Relaxed crystal structures

ZnBe4Se5 (Imm2), relaxed in r2SCAN:
{"group": "Imm2", "cell": {"a": 3.714, "b": 18.622, "c": 5.269}, "sites": [["Zn", "2a", 0, 0, 0.984], ["Se", "2b", 0, 0.5, 0.774], ["Be", "4d", 0, 0.6038, -0.0141], ["Se", "4d", 0, 0.1078, 0.7252], ["Be", "4d", 0, 0.2028, -0.0178], ["Se", "4d", 0, 0.7, 0.7278]]}
